Relaxed structures from a DFT study of an O vacancy near the interface of amorphous HfO2 on amorphous In2O3

They can include metastable forms and reference structures, such as a clean host or a free molecule. Learned potentials proposed many of the starting structures, and made any amorphous part.

A reaction's end (HHf40In52O157, charge +1), relaxed in r2SCAN:
250
Lattice="11 0 0 0 11 0 0 0 26.2338" pbc="T T T"
O 10.883 9.498 0.01
Hf 7.719 8.151 0.207
Hf 5.579 5.487 0.32
O 9.526 7.16 0.264
O 5.841 9.477 0.257
O 10.99 4.582 0.406
O 3.893 6.461 0.525
In 9.84 0.244 0.627
O 1.066 0.836 0.574
In 1.809 5.704 0.554
O 7.731 0.885 0.745
O 2.718 3.688 0.993
O 2.792 9.672 1.121
In 5.726 0.348 1.389
In 0.761 2.919 1.418
In 4.327 8.296 1.419
O 3.776 1.275 1.592
O 6.505 7.195 1.646
O 8.661 9.347 1.668
O 9.907 1.994 1.894
In 10.714 8.324 1.893
In 7.922 2.851 2.035
O 5.57 4.61 2.099
O 1.495 7.234 2.078
In 2.121 0.149 2.454
O 6.09 2.019 2.65
In 4.181 3.068 2.697
O 0.989 4.74 2.907
O 8.219 4.677 3.113
O 0.192 10.183 3.07
O 5.614 10.156 3.224
O 1.365 1.947 3.299
In 7.479 9.162 3.33
O 4.257 7.48 3.401
In 6.45 5.947 3.455
In 10.136 5.342 3.616
O 10.007 7.462 3.746
In 2.351 6.424 3.78
In 10.288 1.416 3.917
O 8.244 1.943 4.081
O 3.486 4.5 4.175
O 7.133 7.569 4.514
O 2.666 10.54 4.509
In 6.324 0.925 4.568
O 4.326 1.978 4.653
In 1.56 3.594 4.666
O 10.411 3.412 4.79
In 4.223 9.028 4.857
In 0.773 9.56 5.03
O 7.866 10.392 4.96
O 2.229 8.026 5.28
In 8.248 3.59 5.423
O 6.372 5.002 5.414
O 1.254 5.578 5.564
O 10.706 0.454 5.704
O 9.191 5.487 5.667
In 8.928 7.518 5.664
In 4.772 3.689 5.819
In 3.182 0.85 6.137
O 6.677 2.379 6.214
O 5.082 10.67 6.18
O 1.825 2.551 6.456
O 10.352 8.877 6.483
O 4.594 7.896 6.662
In 8.983 10.546 6.663
In 10.722 4.908 6.977
In 2.585 6.71 6.991
In 5.99 6.315 7.131
O 4.14 5.176 7.237
O 7.545 7.862 7.206
In 0.306 1.571 7.537
O 4.198 2.314 7.483
O 9.636 3.076 7.452
O 1.868 10.889 7.625
In 5.99 1.34 7.87
In 5.72 9.307 7.878
O 1.503 4.996 8.14
O 7.398 10.751 8.084
O 10.022 6.424 8.286
O 10.113 0.066 8.419
In 2.918 3.592 8.51
O 7.243 5.122 8.614
O 1.666 7.672 8.587
In 0.363 9.262 8.586
O 4.699 10.927 9.036
In 8.228 7.128 9.109
O 5.944 7.627 9.151
In 8.667 3.484 9.317
O 1.463 2.16 9.371
In 2.648 0.348 9.609
O 6.6 2.375 9.606
In 0.627 6.06 9.692
O 9.528 8.8 9.725
In 8.614 10.785 9.995
O 10.347 4.404 10.077
O 3.991 4.223 10.154
In 5.98 4.432 10.157
O 1.357 9.956 10.445
O 9.294 1.811 10.626
O 6.693 10.012 10.841
In 5.563 0.804 10.881
In 0.318 2.889 11.085
In 5.731 8.065 11.177
O 3.587 1.163 11.336
O 7.831 7.21 11.27
O 3.662 7.406 11.31
O 7.698 4.264 11.356
O 0.477 7.147 11.446
O 1.655 4.709 11.515
H 5.629 5.826 11.547
In 9.672 8.25 11.824
In 3.615 5.396 11.938
In 2.018 8.58 11.856
O 9.039 10.281 12.06
In 8.267 2.563 12.422
O 6.707 1.189 12.523
O 0.942 1.619 12.728
O 10.185 3.724 12.889
In 7.84 5.742 12.853
In 3.037 2.28 13.037
In 0.275 5.507 12.954
O 4.5 3.737 13.051
O 5.838 8.702 13.179
O 0.207 9.041 13.287
In 7.219 10.27 13.255
In 10.51 10.996 13.316
O 9.556 6.795 13.416
O 3.131 9.098 13.532
O 9.278 1.575 14.007
O 3.969 6.097 14.109
O 7.255 3.563 14.166
O 1.617 3.94 14.195
O 6.649 6.083 14.489
O 3.671 1.053 14.586
Hf 0.126 2.669 14.603
Hf 4.532 8.107 14.698
O 8.758 9.307 14.68
Hf 5.403 4.335 14.795
O 0.801 6.451 14.752
In 2.271 10.465 14.813
O 6.921 0.381 15.149
O 0.517 0.565 15.12
Hf 10.475 8.064 15.137
Hf 2.449 5.531 15.523
Hf 7.959 2.236 15.615
O 9.697 3.659 15.655
O 1.233 8.862 15.709
O 6.18 8.453 15.818
O 3.613 3.877 15.898
O 3.885 9.78 16.057
Hf 4.944 0.644 16.188
O 5.92 2.637 16.224
O 9.228 6.548 16.229
O 3.369 7.203 16.311
Hf 7.169 6.878 16.424
Hf 8.107 10.103 16.49
O 9.161 0.865 16.586
O 0.913 2.468 16.585
O 5.736 5.385 16.662
O 10.073 9.394 16.898
Hf 9.401 4.769 17.289
Hf 0.112 0.787 17.4
O 1.767 5.077 17.363
Hf 2.299 8.546 17.38
O 8.05 3.255 17.474
O 6.269 10.746 17.473
O 3.684 1.197 17.616
Hf 2.585 3.141 17.645
O 7.845 8.388 17.734
O 1.546 10.436 17.864
Hf 6.256 4.024 17.99
O 0.684 7.505 18.109
O 7.657 5.652 18.228
O 4.414 3.484 18.535
O 10.625 4.477 18.775
Hf 9.951 8.639 18.818
O 8.503 10.389 18.809
O 1.515 1.697 18.936
O 10.1 1.573 19.035
Hf 6.587 9.69 19.117
O 3.194 9.064 19.188
Hf 2.944 0.172 19.37
Hf 1.226 5.848 19.363
O 5.853 7.855 19.362
O 2.145 3.912 19.627
O 3.163 6.295 19.562
O 9.067 7.214 19.89
O 4.982 10.733 19.905
Hf 0.253 2.947 20.129
O 6.154 4.483 20.069
Hf 7.158 6.417 20.212
O 10.525 9.92 20.244
Hf 8.957 0.61 20.424
Hf 4.11 3.685 20.515
Hf 4.045 7.691 20.508
O 7.221 1.806 20.588
O 0.516 7.44 20.63
O 3.689 1.719 20.764
O 7.205 10.246 21.049
O 0.303 4.926 21.174
O 1.95 10.762 21.201
O 9.597 2.498 21.337
O 8.448 5.143 21.278
Hf 5.64 0.787 21.532
O 5.495 6.664 21.502
Hf 0.868 9.11 21.729
Hf 7.469 3.497 21.825
Hf 9.915 6.542 21.832
O 1.107 2.478 21.982
O 3.212 4.728 21.974
O 7.816 7.597 21.988
O 2.798 8.074 22.039
O 5.389 2.864 22.139
O 9.339 0.129 22.368
O 10.027 8.533 22.632
O 4.271 10.94 22.726
Hf 2.482 1.071 22.82
Hf 8.06 9.565 22.877
Hf 1.333 4.453 23.013
O 6.478 4.79 23.192
O 0.664 6.468 23.198
Hf 10.243 1.791 23.283
Hf 6.504 6.809 23.377
O 6.799 0.328 23.51
O 8.222 2.782 23.511
Hf 4.457 4.402 23.608
O 6.173 8.84 23.631
O 0.824 0.603 23.815
O 3.01 2.826 23.81
O 1.171 9.044 23.817
O 9.224 6.286 23.889
O 10.768 3.662 23.996
O 4.578 6.439 23.965
Hf 2.64 7.316 24.003
O 2.51 5.234 24.503
Hf 5.04 10.309 24.531
Hf 10.484 7.878 24.679
O 8.593 9.017 24.794
O 3.147 0.431 24.867
O 3.54 8.916 24.912
O 9.37 1.124 25.019
Hf 7.444 1.773 25.098
In 9.409 4.749 25.318
O 6.901 6.561 25.418
O 4.989 3.886 25.504
O 5.495 1.132 25.581
O 1.291 7.381 25.601
Hf 1.796 10.086 25.563
In 3.549 2.247 25.874
O 7.846 3.604 26.188

A reaction's end (HHf40In52O157, charge +1), relaxed in r2SCAN:
250
Lattice="11 0 0 0 11 0 0 0 26.2338" pbc="T T T"
O 10.888 9.493 0
Hf 7.722 8.148 0.22
O 5.844 9.473 0.241
Hf 5.557 5.501 0.305
O 9.528 7.155 0.264
O 10.987 4.577 0.404
O 3.873 6.474 0.513
In 9.842 0.237 0.626
O 1.074 0.832 0.553
In 1.795 5.706 0.609
O 7.739 0.871 0.73
O 2.722 3.687 0.977
O 2.8 9.68 1.105
In 5.737 0.342 1.386
In 0.769 2.907 1.395
In 4.326 8.302 1.425
O 3.788 1.276 1.58
O 6.491 7.195 1.631
O 8.664 9.342 1.669
O 9.913 1.99 1.876
In 10.721 8.34 1.9
In 7.933 2.855 2.022
O 5.571 4.611 2.07
O 1.512 7.271 2.093
In 2.136 0.151 2.448
O 6.103 2.021 2.633
In 4.197 3.067 2.691
O 1.012 4.769 2.882
O 8.222 4.687 3.086
O 0.196 10.201 3.058
O 5.626 10.15 3.217
O 1.373 1.953 3.274
In 6.443 5.954 3.433
O 4.272 7.472 3.397
In 7.498 9.166 3.351
In 10.14 5.353 3.585
O 10.016 7.473 3.745
In 2.367 6.435 3.791
In 10.3 1.417 3.906
O 8.258 1.946 4.063
O 3.503 4.496 4.165
O 7.14 7.561 4.524
O 2.683 10.537 4.489
In 6.343 0.932 4.558
O 4.345 1.969 4.649
In 1.579 3.595 4.638
O 10.427 3.433 4.753
In 4.234 9.03 4.847
In 0.786 9.564 5.02
O 7.879 10.401 4.97
O 2.24 8.033 5.298
In 8.244 3.603 5.384
O 6.366 4.982 5.367
O 9.191 5.494 5.649
O 1.293 5.576 5.564
O 10.73 0.454 5.694
In 8.947 7.528 5.673
In 4.768 3.674 5.826
In 3.195 0.848 6.125
O 6.687 2.388 6.21
O 5.099 10.682 6.194
O 1.858 2.551 6.428
O 10.383 8.876 6.504
O 4.611 7.886 6.644
In 9.016 10.554 6.669
In 10.748 4.903 6.923
In 6.017 6.31 7.04
In 2.602 6.704 7
O 7.539 7.862 7.225
O 4.163 5.164 7.257
O 9.698 3.061 7.413
In 0.351 1.567 7.519
O 4.207 2.312 7.532
O 1.895 10.879 7.626
In 5.998 1.295 7.836
In 5.742 9.294 7.85
O 7.434 10.739 8.094
O 1.487 4.977 8.157
O 10.061 6.439 8.241
O 10.163 0.067 8.436
In 2.936 3.614 8.541
O 7.308 5.132 8.553
In 0.411 9.238 8.578
O 1.771 7.644 8.689
In 8.26 7.105 9.093
O 4.733 10.904 9.081
In 8.694 3.452 9.218
O 5.891 7.633 9.193
O 1.469 2.183 9.382
In 2.681 0.365 9.594
O 6.618 2.394 9.561
In 0.582 6.036 9.694
O 9.545 8.78 9.734
In 5.99 4.401 9.993
In 8.674 10.821 9.98
O 4.009 4.516 10.155
O 10.23 4.452 10.166
H 3.528 7.28 10.227
O 1.392 9.965 10.441
O 9.261 1.87 10.645
In 5.584 0.912 10.881
O 6.766 10.159 10.881
In 0.274 2.874 11.079
In 5.875 8.274 11.139
O 3.68 7.383 11.188
O 3.598 1.272 11.303
O 7.78 7.221 11.283
O 7.407 4.385 11.511
O 1.573 4.688 11.491
O 0.476 7.141 11.472
In 9.652 8.264 11.822
In 1.929 8.632 11.91
In 3.483 5.286 12.042
O 9.068 10.303 12.052
In 8.239 2.68 12.433
O 6.684 1.298 12.571
O 0.913 1.616 12.751
O 10.149 3.733 12.916
In 0.203 5.516 12.957
In 7.754 5.834 12.963
In 3.02 2.24 13.064
O 4.504 3.72 13.088
O 5.852 8.772 13.151
O 0.217 9.043 13.309
In 7.241 10.374 13.253
O 9.506 6.841 13.434
In 10.459 10.986 13.395
O 3.166 9.041 13.5
O 9.248 1.607 14.019
O 3.805 6.152 13.985
O 1.615 3.946 14.174
O 7.298 3.677 14.276
O 6.396 6.195 14.487
O 3.674 1.01 14.591
Hf 0.13 2.666 14.602
Hf 4.601 8.071 14.681
O 8.812 9.399 14.654
Hf 5.396 4.298 14.849
O 0.719 6.409 14.796
In 2.282 10.419 14.798
O 0.534 0.55 15.144
O 6.928 0.389 15.171
Hf 10.461 8.07 15.156
Hf 2.409 5.533 15.515
Hf 7.975 2.227 15.64
O 9.723 3.642 15.692
O 1.252 8.83 15.704
O 6.256 8.507 15.79
O 3.602 3.889 15.891
O 3.908 9.739 16.038
Hf 4.953 0.614 16.199
O 5.917 2.619 16.231
O 9.133 6.524 16.193
O 3.419 7.169 16.281
Hf 7.134 6.89 16.496
Hf 8.106 10.084 16.501
O 9.181 0.841 16.593
O 0.945 2.469 16.573
O 5.75 5.345 16.697
O 10.048 9.3 16.895
Hf 9.387 4.765 17.298
Hf 0.142 0.799 17.404
O 1.776 5.075 17.364
Hf 2.334 8.523 17.369
O 8.062 3.233 17.503
O 6.278 10.744 17.493
O 3.686 1.173 17.612
Hf 2.595 3.139 17.653
O 7.813 8.375 17.76
O 1.535 10.405 17.866
Hf 6.275 3.996 18.034
O 0.71 7.489 18.091
O 7.657 5.636 18.264
O 4.426 3.455 18.539
O 10.632 4.479 18.764
O 8.529 10.368 18.804
O 1.526 1.69 18.928
Hf 9.998 8.628 18.859
O 10.112 1.575 19.029
Hf 6.601 9.675 19.132
O 3.211 9.057 19.17
Hf 2.954 0.156 19.377
Hf 1.235 5.844 19.36
O 5.848 7.841 19.357
O 3.166 6.307 19.548
O 2.155 3.907 19.62
O 9.06 7.227 19.896
O 4.987 10.71 19.919
Hf 0.258 2.946 20.128
O 6.146 4.476 20.091
Hf 7.154 6.417 20.241
O 10.542 9.937 20.261
Hf 8.968 0.605 20.419
Hf 4.117 3.66 20.524
Hf 4.045 7.691 20.514
O 7.226 1.8 20.574
O 0.498 7.461 20.598
O 3.69 1.701 20.766
O 7.224 10.238 21.045
O 0.313 4.929 21.159
O 1.963 10.745 21.196
O 9.604 2.493 21.331
O 8.463 5.132 21.267
Hf 5.658 0.771 21.545
O 5.491 6.678 21.512
Hf 0.878 9.105 21.748
Hf 7.478 3.488 21.823
Hf 9.919 6.537 21.836
O 1.119 2.475 21.968
O 3.225 4.725 21.957
O 7.822 7.583 21.994
O 2.79 8.062 22.04
O 5.398 2.844 22.141
O 9.339 0.129 22.365
O 10.03 8.53 22.634
O 4.274 10.926 22.72
Hf 2.497 1.068 22.813
Hf 8.068 9.562 22.883
Hf 1.342 4.449 23.005
O 6.482 4.793 23.166
O 0.673 6.467 23.176
Hf 10.25 1.784 23.281
Hf 6.51 6.809 23.396
O 6.801 0.323 23.49
O 8.229 2.774 23.503
Hf 4.461 4.401 23.603
O 6.174 8.839 23.617
O 0.831 0.59 23.793
O 3.017 2.823 23.795
O 1.173 9.031 23.829
O 9.232 6.279 23.885
O 10.777 3.658 23.985
O 4.59 6.434 23.984
Hf 2.639 7.305 24.02
O 2.523 5.225 24.478
Hf 5.042 10.3 24.533
Hf 10.484 7.872 24.689
O 8.588 9.008 24.794
O 3.153 0.437 24.854
O 3.539 8.917 24.906
O 9.379 1.113 25.008
Hf 7.451 1.769 25.097
In 9.415 4.745 25.315
O 6.916 6.55 25.419
O 5.002 3.882 25.489
O 5.504 1.126 25.569
O 1.28 7.342 25.6
Hf 1.799 10.101 25.56
In 3.563 2.248 25.868
O 7.862 3.585 26.17

A reaction's end (HHf40In52O157, charge +1), relaxed in HSE06:
250
Lattice="11 0 0 0 11 0 0 0 26.2338" pbc="T T T"
O 10.873 9.501 0.026
Hf 7.716 8.123 0.242
Hf 5.561 5.514 0.347
O 9.518 7.175 0.301
O 5.787 9.462 0.3
O 10.992 4.543 0.401
O 3.863 6.461 0.528
In 9.832 0.239 0.638
O 1.043 0.854 0.579
In 1.786 5.678 0.567
O 7.735 0.858 0.747
O 2.71 3.674 0.997
O 2.732 9.705 1.11
In 5.725 0.351 1.405
In 0.757 2.903 1.426
In 4.227 8.313 1.378
O 3.779 1.287 1.611
O 6.512 7.125 1.63
O 8.635 9.332 1.704
O 9.903 1.965 1.924
In 10.715 8.322 1.906
In 7.939 2.839 2.037
O 5.568 4.617 2.119
O 1.483 7.211 2.071
In 2.103 0.163 2.457
O 6.109 2.026 2.643
In 4.198 3.08 2.701
O 0.986 4.731 2.908
O 8.272 4.678 3.054
O 0.21 10.157 3.078
O 1.348 1.951 3.307
O 5.633 10.223 3.267
In 6.562 5.915 3.433
O 4.187 7.596 3.364
In 7.465 9.217 3.365
In 10.153 5.335 3.622
In 2.351 6.455 3.779
O 10.05 7.437 3.757
In 10.286 1.46 3.952
O 8.248 1.996 4.113
O 3.48 4.522 4.167
O 7.184 7.567 4.468
O 2.653 10.576 4.529
In 6.329 0.97 4.58
O 4.345 2.027 4.662
In 1.576 3.61 4.659
O 10.431 3.432 4.825
In 4.197 9.075 4.855
In 0.771 9.579 5.033
O 7.864 10.438 4.98
O 2.219 8.046 5.29
O 6.39 5.021 5.41
In 8.268 3.592 5.488
O 1.274 5.59 5.565
In 8.951 7.516 5.644
O 10.695 0.467 5.71
O 9.199 5.487 5.663
In 4.776 3.738 5.813
In 3.188 0.892 6.14
O 6.679 2.405 6.233
O 5.065 10.716 6.19
O 1.817 2.555 6.44
O 10.345 8.896 6.47
O 4.615 7.95 6.641
In 8.986 10.55 6.673
In 10.742 4.92 6.963
In 2.584 6.734 6.982
In 5.994 6.359 7.113
O 4.149 5.235 7.213
O 7.567 7.851 7.177
In 0.317 1.583 7.539
O 4.2 2.373 7.477
O 9.648 3.107 7.474
O 1.877 10.929 7.642
In 5.983 1.379 7.879
In 5.709 9.358 7.868
O 1.508 5.007 8.143
O 7.396 10.779 8.076
O 10.012 6.398 8.289
O 10.118 0.082 8.418
In 2.925 3.621 8.525
O 7.245 5.149 8.631
O 1.636 7.68 8.555
In 0.384 9.3 8.593
O 4.702 10.973 9.032
In 8.235 7.157 9.083
O 5.958 7.689 9.126
In 8.687 3.521 9.338
O 1.474 2.186 9.376
In 2.661 0.383 9.618
O 6.593 2.4 9.611
In 0.614 6.074 9.676
O 9.547 8.819 9.71
In 8.616 10.801 9.995
O 4.011 4.277 10.136
O 10.361 4.418 10.112
In 5.996 4.449 10.161
O 1.41 9.955 10.428
O 9.286 1.834 10.624
O 6.694 10.042 10.815
In 5.578 0.829 10.883
In 0.331 2.901 11.098
O 7.84 7.251 11.234
In 5.736 8.101 11.151
O 3.61 1.194 11.332
O 3.684 7.412 11.314
O 7.701 4.278 11.378
O 0.492 7.158 11.427
O 1.666 4.721 11.532
H 5.657 5.842 11.551
In 9.694 8.265 11.803
In 2.034 8.577 11.841
In 3.62 5.403 11.937
O 9.046 10.28 12.052
In 8.276 2.577 12.437
O 6.741 1.179 12.509
O 0.952 1.616 12.718
In 7.815 5.81 12.806
O 10.206 3.717 12.896
In 0.27 5.508 12.94
O 4.488 3.74 13.045
In 3.045 2.272 13.05
O 5.839 8.717 13.154
O 0.203 9.048 13.274
In 7.228 10.271 13.253
In 10.506 10.993 13.322
O 9.556 6.798 13.373
O 3.121 9.111 13.514
O 9.287 1.567 14.006
O 3.965 6.099 14.097
O 7.236 3.497 14.183
O 1.627 3.926 14.2
O 6.667 6.035 14.469
O 3.672 1.042 14.588
Hf 0.132 2.663 14.597
O 0.795 6.438 14.736
Hf 4.518 8.106 14.678
O 8.759 9.299 14.671
Hf 5.416 4.311 14.787
In 2.272 10.459 14.811
O 0.531 0.562 15.109
Hf 10.471 8.053 15.124
O 6.927 0.359 15.152
Hf 2.451 5.518 15.509
Hf 7.964 2.209 15.625
O 9.695 3.627 15.666
O 1.224 8.863 15.7
O 6.169 8.413 15.782
O 3.625 3.877 15.899
O 3.879 9.771 16.045
Hf 4.948 0.629 16.193
O 5.922 2.609 16.244
O 9.215 6.518 16.214
O 3.354 7.205 16.286
Hf 7.165 6.857 16.416
Hf 8.113 10.076 16.491
O 9.175 0.831 16.588
O 0.924 2.462 16.582
O 5.75 5.357 16.644
O 10.05 9.319 16.896
Hf 9.393 4.749 17.287
Hf 0.123 0.797 17.403
O 1.779 5.067 17.355
Hf 2.291 8.543 17.369
O 8.046 3.238 17.479
O 6.273 10.722 17.469
O 3.682 1.175 17.617
Hf 2.594 3.138 17.641
O 7.807 8.37 17.726
O 1.526 10.423 17.876
Hf 6.255 4.005 17.987
O 0.69 7.491 18.107
O 7.648 5.633 18.227
O 4.418 3.461 18.543
O 10.63 4.464 18.763
Hf 9.958 8.616 18.837
O 8.51 10.355 18.814
O 1.522 1.693 18.931
O 10.109 1.554 19.04
Hf 6.589 9.671 19.116
O 3.199 9.062 19.169
Hf 2.944 0.161 19.375
Hf 1.225 5.835 19.353
O 5.846 7.847 19.382
O 2.151 3.905 19.621
O 3.147 6.308 19.561
O 9.033 7.218 19.903
O 4.987 10.715 19.916
Hf 0.257 2.936 20.127
O 6.15 4.465 20.07
Hf 7.144 6.401 20.227
O 10.522 9.909 20.257
Hf 8.967 0.583 20.432
Hf 4.115 3.659 20.521
Hf 4.031 7.696 20.508
O 7.231 1.788 20.614
O 0.475 7.437 20.611
O 3.689 1.696 20.776
O 7.213 10.229 21.053
O 0.299 4.908 21.161
O 1.948 10.742 21.208
O 9.617 2.458 21.342
O 8.443 5.126 21.282
Hf 5.653 0.763 21.54
O 5.474 6.661 21.5
Hf 0.854 9.092 21.739
Hf 7.454 3.488 21.84
Hf 9.908 6.527 21.84
O 1.119 2.465 21.979
O 3.216 4.702 21.97
O 7.805 7.563 22.024
O 2.774 8.075 22.036
O 5.391 2.845 22.138
O 9.338 0.102 22.379
O 10.013 8.505 22.645
O 4.274 10.938 22.741
Hf 2.498 1.071 22.811
Hf 8.05 9.544 22.892
Hf 1.336 4.441 22.995
O 6.456 4.791 23.184
O 0.691 6.461 23.152
Hf 10.248 1.764 23.283
Hf 6.449 6.814 23.384
O 6.795 0.311 23.521
O 8.227 2.765 23.515
Hf 4.439 4.396 23.623
O 6.15 8.843 23.631
O 0.843 0.586 23.817
O 3.021 2.816 23.815
O 1.139 9.024 23.836
O 9.284 6.244 23.924
O 10.783 3.63 23.984
O 4.539 6.44 23.961
Hf 2.6 7.306 24.007
O 2.502 5.217 24.487
Hf 5.022 10.303 24.549
Hf 10.463 7.861 24.701
O 8.568 8.982 24.805
O 3.154 0.45 24.878
O 3.496 8.928 24.921
O 9.378 1.101 25.021
Hf 7.454 1.746 25.104
In 9.431 4.68 25.301
O 6.874 6.563 25.409
O 4.991 3.897 25.518
Hf 1.762 10.133 25.539
O 5.503 1.119 25.598
O 1.25 7.316 25.595
In 3.569 2.255 25.885
O 7.885 3.557 26.189

A reaction's end (HHf40In52O157, charge +1), relaxed in HSE06:
250
Lattice="11 0 0 0 11 0 0 0 26.2338" pbc="T T T"
O 10.884 9.498 0.027
Hf 5.507 5.553 0.309
O 9.512 7.182 0.308
Hf 7.713 8.139 0.254
O 5.8 9.479 0.272
O 10.969 4.543 0.417
O 3.811 6.499 0.52
In 9.83 0.233 0.627
O 1.06 0.851 0.551
O 7.741 0.846 0.723
In 1.745 5.696 0.687
O 2.706 3.685 0.975
O 2.761 9.722 1.105
In 5.736 0.362 1.391
In 0.765 2.885 1.385
In 4.256 8.328 1.403
O 3.792 1.302 1.592
O 6.457 7.174 1.615
O 8.644 9.342 1.704
O 9.913 1.961 1.889
In 10.713 8.363 1.931
In 7.957 2.855 2.014
O 5.553 4.648 2.069
O 1.494 7.292 2.113
In 2.129 0.174 2.457
O 6.122 2.052 2.608
In 4.212 3.098 2.686
O 1.024 4.798 2.873
O 8.258 4.695 3.046
O 0.214 10.2 3.084
O 5.65 10.228 3.24
O 1.363 1.971 3.268
In 6.526 5.944 3.404
O 4.212 7.583 3.376
In 7.486 9.231 3.383
In 10.157 5.352 3.581
O 10.041 7.45 3.748
In 2.365 6.485 3.808
In 10.303 1.448 3.924
O 8.268 1.994 4.066
O 3.497 4.529 4.156
In 6.354 0.987 4.547
O 7.189 7.57 4.473
O 2.687 10.577 4.496
O 4.369 2.029 4.639
In 1.591 3.622 4.624
O 10.444 3.456 4.736
In 4.219 9.08 4.85
In 0.804 9.607 5.046
O 7.888 10.456 4.983
O 2.236 8.064 5.326
In 8.266 3.623 5.402
O 6.381 5.022 5.355
O 1.311 5.592 5.571
In 8.972 7.528 5.642
O 10.724 0.473 5.696
O 9.215 5.497 5.654
In 4.774 3.734 5.812
In 3.216 0.9 6.11
O 6.698 2.432 6.195
O 5.108 10.739 6.175
O 1.855 2.555 6.394
O 10.385 8.89 6.491
O 4.65 7.94 6.613
In 9.03 10.559 6.675
In 10.774 4.921 6.931
In 6.027 6.351 7.032
In 2.609 6.723 7.002
O 4.18 5.222 7.242
O 7.578 7.861 7.195
O 9.737 3.078 7.411
In 0.378 1.57 7.518
O 4.224 2.373 7.509
O 1.918 10.909 7.597
In 6.01 1.325 7.794
In 5.769 9.335 7.817
O 7.45 10.77 8.079
O 1.511 4.979 8.166
O 10.086 6.427 8.266
O 10.187 0.066 8.433
In 2.958 3.63 8.562
O 7.333 5.146 8.564
In 0.417 9.237 8.581
O 1.761 7.64 8.673
O 4.754 10.928 9.018
In 8.284 7.118 9.063
O 5.91 7.667 9.137
In 8.73 3.446 9.21
O 1.503 2.185 9.382
O 6.642 2.407 9.521
In 2.707 0.361 9.556
In 0.597 6.018 9.711
O 9.561 8.792 9.738
In 6.027 4.4 9.985
In 8.704 10.823 9.993
O 10.261 4.419 10.165
O 4.05 4.501 10.17
H 3.475 7.308 10.207
O 1.445 9.951 10.396
O 9.267 1.867 10.646
In 5.635 0.912 10.802
O 6.771 10.151 10.832
In 0.303 2.865 11.095
In 5.871 8.273 11.077
O 3.663 1.228 11.246
O 7.783 7.232 11.245
O 3.658 7.398 11.158
O 7.389 4.369 11.547
O 1.575 4.716 11.491
O 0.472 7.142 11.474
In 9.657 8.263 11.818
In 1.905 8.647 11.899
In 3.479 5.296 12.031
O 9.029 10.279 12.086
In 8.251 2.666 12.44
O 6.685 1.288 12.521
O 1.032 1.711 12.769
O 10.149 3.729 12.916
In 7.737 5.874 12.91
In 3.103 2.16 12.996
In 0.211 5.512 12.977
O 4.457 3.726 13.104
O 5.813 8.753 13.079
In 7.156 10.365 13.212
O 0.204 9.021 13.314
O 9.497 6.825 13.415
O 3.139 9.101 13.466
In 10.25 10.829 13.657
O 3.728 6.216 13.935
O 9.264 1.607 14.026
O 1.552 4.053 14.215
O 7.282 3.543 14.296
O 6.391 6.081 14.444
O 3.702 0.99 14.582
Hf 0.161 2.666 14.559
Hf 4.539 8.084 14.635
O 8.841 9.402 14.662
O 0.704 6.42 14.832
In 2.264 10.438 14.777
Hf 5.426 4.213 14.851
O 0.541 0.557 15.144
O 6.937 0.338 15.157
Hf 10.457 8.004 15.187
Hf 2.416 5.525 15.505
Hf 7.995 2.172 15.668
O 9.721 3.574 15.721
O 6.244 8.456 15.654
O 1.217 8.876 15.721
O 3.607 3.88 15.885
O 3.876 9.734 16.033
Hf 4.953 0.596 16.211
O 9.076 6.461 16.17
O 5.92 2.564 16.265
O 3.42 7.186 16.261
Hf 7.088 6.85 16.46
Hf 8.086 10.013 16.525
O 9.209 0.749 16.599
O 0.987 2.471 16.552
O 5.753 5.285 16.679
O 9.952 9.082 16.937
Hf 9.367 4.732 17.295
Hf 2.354 8.551 17.348
Hf 0.164 0.846 17.417
O 1.816 5.072 17.374
O 8.057 3.194 17.523
O 6.29 10.742 17.496
O 3.661 1.134 17.608
Hf 2.612 3.14 17.647
O 7.594 8.348 17.725
O 1.453 10.381 17.934
Hf 6.279 3.968 18.049
O 0.773 7.472 18.095
O 7.635 5.612 18.268
O 4.438 3.41 18.554
O 10.643 4.476 18.742
O 8.554 10.278 18.824
O 1.529 1.699 18.929
Hf 10.118 8.609 18.95
O 10.109 1.571 19.03
Hf 6.597 9.659 19.142
O 3.224 9.056 19.163
Hf 1.259 5.831 19.343
Hf 2.949 0.149 19.399
O 5.826 7.856 19.455
O 2.164 3.902 19.619
O 3.174 6.3 19.587
O 9.034 7.258 19.89
O 4.989 10.719 19.925
Hf 0.258 2.951 20.128
O 6.14 4.469 20.098
Hf 7.143 6.414 20.254
O 10.56 9.971 20.334
Hf 8.977 0.576 20.427
Hf 4.121 3.647 20.532
O 7.238 1.793 20.595
O 0.458 7.505 20.57
Hf 4.031 7.692 20.552
O 3.681 1.689 20.789
O 0.311 4.935 21.138
O 7.227 10.236 21.054
O 1.982 10.723 21.22
O 9.625 2.464 21.332
O 8.46 5.133 21.273
O 5.471 6.652 21.542
Hf 5.67 0.761 21.552
Hf 7.468 3.489 21.836
Hf 0.88 9.105 21.805
Hf 9.912 6.543 21.85
O 1.129 2.477 21.965
O 3.228 4.706 21.958
O 7.817 7.563 22.022
O 5.402 2.837 22.137
O 2.769 8.064 22.076
O 9.319 0.124 22.382
O 10.018 8.518 22.663
O 4.283 10.932 22.735
Hf 2.52 1.08 22.808
Hf 8.055 9.555 22.904
Hf 1.345 4.454 22.984
O 0.692 6.473 23.129
O 6.474 4.79 23.177
Hf 10.258 1.769 23.276
Hf 6.479 6.809 23.41
O 6.799 0.308 23.507
O 8.239 2.761 23.502
Hf 4.448 4.402 23.616
O 6.155 8.841 23.62
O 0.848 0.568 23.772
O 3.034 2.819 23.804
O 9.277 6.25 23.917
O 1.145 9.007 23.884
O 10.792 3.64 23.974
O 4.578 6.432 24.031
Hf 2.607 7.29 24.063
O 2.523 5.212 24.446
Hf 5.027 10.298 24.552
Hf 10.459 7.863 24.729
O 8.564 8.991 24.813
O 3.16 0.46 24.862
O 3.502 8.932 24.929
O 9.394 1.1 25.007
Hf 7.464 1.747 25.098
In 9.435 4.685 25.295
O 6.902 6.556 25.424
O 4.997 3.901 25.505
O 5.509 1.127 25.577
O 1.226 7.252 25.608
Hf 1.778 10.153 25.556
In 3.583 2.265 25.878
O 7.906 3.54 26.166
